Relaxed structures: Fm-3m Au(111) on Pmc21 AlInN2(010) [wurtzite (10-10)]

15 cells of Au(111) on 6 of AlInN2(010), with [10-1] along [20-1]; the film is strained by −0.4% and −3.2% in the plane and +2.4% along its normal. The learned potential PET-MAD placed the film on the substrate, for up to three pairs of terminations. DFT then relaxed up to 6 Å on each side of the interface, with the rest of the substrate held and the rest of the film rigid, and the same atoms of each slab alone.

The interface (Al48Au75In48N96), relaxed in r2SCAN+rVV10:
267
Lattice="6.5761 5.3682 0 -6.5761 10.7364 0 0 0 48" pbc="T T F"
N 0 3.134 7.456
N 3.288 3.134 7.456
N -3.288 8.502 7.456
N 0 8.502 7.456
N 3.288 8.502 7.456
N 0 13.871 7.456
In -0.002 5.17 7.615
In 3.286 5.17 7.615
In -3.29 10.538 7.615
In -0.002 10.538 7.615
In 3.286 10.538 7.615
In -0.002 15.906 7.615
Al 1.645 2.661 8.239
Al -1.644 8.029 8.239
Al 1.645 8.029 8.239
Al 4.932 8.029 8.239
Al -1.644 13.397 8.239
Al 1.644 13.397 8.239
N -1.646 6.151 8.479
N 1.642 6.151 8.479
N 4.93 6.151 8.479
N -4.934 11.519 8.479
N -1.646 11.519 8.479
N 1.642 11.519 8.479
N -1.645 3.475 10.004
N 1.643 3.475 10.004
N -4.933 8.843 10.004
N -1.645 8.843 10.004
N 1.643 8.843 10.004
N -1.645 14.212 10.004
Al -1.644 5.346 10.219
Al 1.644 5.346 10.219
Al 4.932 5.346 10.219
Al -4.932 10.714 10.219
Al -1.644 10.714 10.219
Al 1.644 10.714 10.219
N -0.001 0.509 11.035
N -3.289 5.878 11.035
N -0.001 5.878 11.035
N 3.287 5.878 11.035
N -3.289 11.246 11.035
N -0.001 11.246 11.035
In -0.001 2.694 11.099
In 3.287 2.694 11.099
In -3.289 8.062 11.099
In -0.001 8.062 11.099
In 3.287 8.062 11.099
In -0.001 13.43 11.099
In 0 5.364 13.13
In 3.288 5.364 13.13
In -3.288 10.732 13.13
In 0 10.732 13.13
In 3.288 10.732 13.13
In 0 16.101 13.13
N 0 3.183 13.209
N 3.288 3.183 13.209
N -3.288 8.551 13.209
N 0 8.551 13.209
N 3.288 8.551 13.209
N 0 13.919 13.209
Al 1.644 2.673 14.073
Al -1.644 8.041 14.073
Al 1.644 8.041 14.073
Al 4.932 8.041 14.073
Al -1.644 13.409 14.073
Al 1.644 13.409 14.073
N -1.644 6.165 14.225
N 1.644 6.165 14.225
N 4.932 6.165 14.225
N -4.932 11.533 14.225
N -1.644 11.533 14.225
N 1.644 11.533 14.225
N -1.644 3.481 15.769
N 1.644 3.481 15.769
N -4.932 8.849 15.769
N -1.644 8.849 15.769
N 1.644 8.849 15.769
N -1.644 14.217 15.769
Al -1.644 5.357 15.921
Al 1.644 5.357 15.921
Al 4.932 5.357 15.921
Al -4.932 10.725 15.921
Al -1.644 10.725 15.921
Al 1.644 10.725 15.921
N 0 0.499 16.785
N -3.288 5.867 16.785
N 0 5.867 16.785
N 3.288 5.867 16.785
N -3.288 11.235 16.785
N 0 11.235 16.785
In 0 2.68 16.864
In -3.288 8.048 16.864
In 0 8.048 16.864
In 3.288 8.048 16.864
In -3.288 13.416 16.864
In 0 13.416 16.864
In 0 5.364 18.892
In 3.288 5.364 18.892
In -3.288 10.732 18.892
In 0 10.732 18.892
In 3.288 10.732 18.892
In 0 16.101 18.892
N 0 3.183 18.971
N 3.288 3.183 18.971
N -3.288 8.551 18.971
N 0 8.551 18.971
N 3.288 8.551 18.971
N 0 13.919 18.971
Al 1.644 2.673 19.835
Al -1.644 8.041 19.835
Al 1.644 8.041 19.835
Al 4.932 8.041 19.835
Al -1.644 13.409 19.835
Al 1.644 13.409 19.835
N -1.644 6.165 19.987
N 1.644 6.165 19.987
N 4.932 6.165 19.987
N -4.932 11.533 19.987
N -1.644 11.533 19.987
N 1.644 11.533 19.987
N -1.644 3.481 21.531
N 1.644 3.481 21.531
N -4.932 8.849 21.531
N -1.644 8.849 21.531
N 1.644 8.849 21.531
N -1.644 14.217 21.531
Al -1.644 5.357 21.683
Al 1.644 5.357 21.683
Al 4.932 5.357 21.683
Al -4.932 10.725 21.683
Al -1.644 10.725 21.683
Al 1.644 10.725 21.683
N 0 0.499 22.547
N -3.288 5.867 22.547
N 0 5.867 22.547
N 3.288 5.867 22.547
N -3.288 11.235 22.547
N 0 11.235 22.547
In 0 2.68 22.627
In -3.288 8.048 22.627
In 0 8.048 22.627
In 3.288 8.048 22.627
In -3.288 13.416 22.627
In 0 13.416 22.627
In -3.288 10.728 24.647
In 0.004 16.095 24.646
N 0.001 3.196 24.726
N 3.288 3.194 24.723
In 0.004 5.374 24.663
In 3.286 5.373 24.659
N -3.292 8.547 24.728
N -0.001 8.555 24.728
N 3.282 8.56 24.728
In -0.001 10.736 24.664
In 3.276 10.742 24.663
N 0 13.915 24.721
Al 1.647 2.674 25.573
Al -1.645 8.042 25.581
Al 1.641 8.046 25.585
Al 4.93 8.045 25.571
Al -1.646 13.403 25.571
Al 1.637 13.401 25.581
N -1.648 6.167 25.747
N 4.944 6.172 25.729
N -4.931 11.536 25.724
N -1.654 11.53 25.744
N 1.648 6.172 25.767
N 1.634 11.528 25.781
N -1.655 3.487 27.27
N 1.64 3.495 27.27
N -4.943 8.866 27.262
N -1.642 8.87 27.276
N 1.631 8.863 27.29
N -1.629 14.235 27.252
Al 4.955 5.37 27.44
Al -4.92 10.747 27.444
Al -1.657 5.364 27.462
Al 1.661 5.364 27.488
Al 1.62 10.739 27.52
Al -1.674 10.752 27.475
N 0.025 0.503 28.257
In -0.006 2.677 28.342
N -3.286 5.915 28.286
N -0.007 5.869 28.269
N 3.334 5.888 28.267
In 3.274 8.033 28.346
In -3.298 8.061 28.321
N -3.316 11.32 28.267
N -0.052 11.255 28.305
In 3.303 2.745 28.355
In -0.002 8.042 28.369
In -0.009 13.42 28.371
Au -0.264 4.977 30.335
Au -6.215 10.201 30.302
Au 4.256 5.699 30.512
Au -3.023 6.017 30.55
Au -0.881 10.77 30.496
Au -3.729 11.635 30.551
Au 1.52 9.532 30.73
Au 2.278 3.783 30.786
Au -1.664 13.593 30.777
Au 1.787 6.795 30.878
Au -0.804 7.859 30.93
Au 4.109 8.564 30.862
Au -3.289 8.981 30.855
Au 1.04 12.813 30.894
Au 0.066 2.163 30.975
Au -1.842 4.891 33.033
Au -0.946 15.279 33.005
Au -2.688 10.62 33.081
Au 2.105 11.271 33.091
Au -5.295 11.613 33.106
Au 0.741 3.805 33.216
Au 2.984 5.517 33.161
Au -0.128 9.55 33.187
Au -0.524 12.374 33.212
Au -3.159 13.429 33.224
Au 0.33 6.618 33.254
Au 5.139 7.306 33.279
Au -2.323 7.685 33.259
Au 2.522 8.434 33.272
Au -4.921 8.841 33.26
Au -0.395 0.654 35.608
Au 1.797 2.444 35.608
Au -0.834 3.517 35.608
Au 3.989 4.233 35.608
Au 1.358 5.307 35.608
Au -1.272 6.38 35.608
Au 3.55 7.096 35.608
Au -3.903 7.454 35.608
Au 0.92 8.17 35.608
Au -1.711 9.243 35.608
Au 3.112 9.959 35.608
Au -4.341 10.317 35.608
Au 0.481 11.033 35.608
Au -2.149 12.106 35.608
Au 0.043 13.896 35.608
Au 0.186 2.211 38.042
Au 2.378 4 38.042
Au -0.252 5.074 38.042
Au 4.57 5.789 38.042
Au -2.883 6.147 38.042
Au 1.94 6.863 38.042
Au -0.691 7.937 38.042
Au 4.132 8.652 38.042
Au -3.321 9.01 38.042
Au 1.501 9.726 38.042
Au -5.952 10.084 38.042
Au -1.129 10.8 38.042
Au -3.76 11.873 38.042
Au 1.063 12.589 38.042
Au -1.568 13.663 38.042
Au 0.765 3.76 40.54
Au -1.866 4.833 40.54
Au 2.957 5.549 40.54
Au 0.326 6.622 40.54
Au 5.149 7.338 40.54
Au -2.304 7.696 40.54
Au 2.518 8.412 40.54
Au -4.935 8.77 40.54
Au -0.112 9.486 40.54
Au -2.743 10.559 40.54
Au 2.08 11.275 40.54
Au -5.373 11.633 40.54
Au -0.551 12.349 40.54
Au -3.181 13.422 40.54
Au -0.989 15.212 40.54

The strained slab of Fm-3m Au(111) alone (Au75), relaxed in r2SCAN+rVV10:
75
Lattice="6.5761 5.3682 0 -6.5761 10.7364 0 0 0 23.04" pbc="T T F"
Au 0.196 2.225 6.686
Au 2.388 4.014 6.686
Au -0.242 5.088 6.686
Au 4.58 5.804 6.686
Au -2.873 6.162 6.686
Au 1.949 6.878 6.686
Au -0.681 7.951 6.686
Au 4.142 8.667 6.686
Au -3.311 9.025 6.686
Au 1.511 9.741 6.686
Au -5.942 10.099 6.686
Au -1.119 10.814 6.686
Au -3.75 11.888 6.686
Au 1.073 12.604 6.686
Au -1.558 13.677 6.686
Au 0.762 3.772 9.118
Au -1.868 4.845 9.118
Au 2.955 5.561 9.118
Au 0.324 6.634 9.118
Au 5.147 7.351 9.118
Au -2.306 7.708 9.118
Au 2.516 8.424 9.118
Au -4.936 8.782 9.118
Au -0.114 9.498 9.118
Au -2.744 10.572 9.118
Au 2.078 11.287 9.118
Au -5.375 11.646 9.118
Au -0.552 12.361 9.118
Au -3.183 13.435 9.118
Au -0.991 15.224 9.118
Au 1.771 2.462 11.523
Au -0.86 3.535 11.523
Au 3.963 4.251 11.523
Au 1.332 5.325 11.523
Au 6.155 6.041 11.523
Au -1.298 6.399 11.523
Au 3.524 7.114 11.523
Au -3.929 7.472 11.523
Au 0.894 8.188 11.523
Au -1.737 9.262 11.523
Au 3.086 9.977 11.523
Au -4.367 10.335 11.523
Au 0.456 11.051 11.523
Au -2.175 12.125 11.523
Au 0.017 13.914 11.523
Au 0.16 2.229 13.957
Au 2.352 4.018 13.957
Au -0.278 5.092 13.957
Au 4.544 5.808 13.957
Au -2.909 6.166 13.957
Au 1.914 6.881 13.957
Au -0.717 7.955 13.957
Au 4.106 8.671 13.957
Au -3.347 9.029 13.957
Au 1.475 9.744 13.957
Au -5.978 10.102 13.957
Au -1.155 10.818 13.957
Au -3.786 11.892 13.957
Au 1.037 12.607 13.957
Au -1.593 13.681 13.957
Au 0.739 3.778 16.454
Au -1.892 4.851 16.454
Au 2.931 5.567 16.454
Au 0.3 6.641 16.454
Au 5.123 7.357 16.454
Au -2.33 7.715 16.454
Au 2.492 8.43 16.454
Au -4.961 8.788 16.454
Au -0.138 9.504 16.454
Au -2.769 10.578 16.454
Au 2.054 11.293 16.454
Au -5.399 11.651 16.454
Au -0.576 12.367 16.454
Au -3.207 13.441 16.454
Au -1.015 15.23 16.454
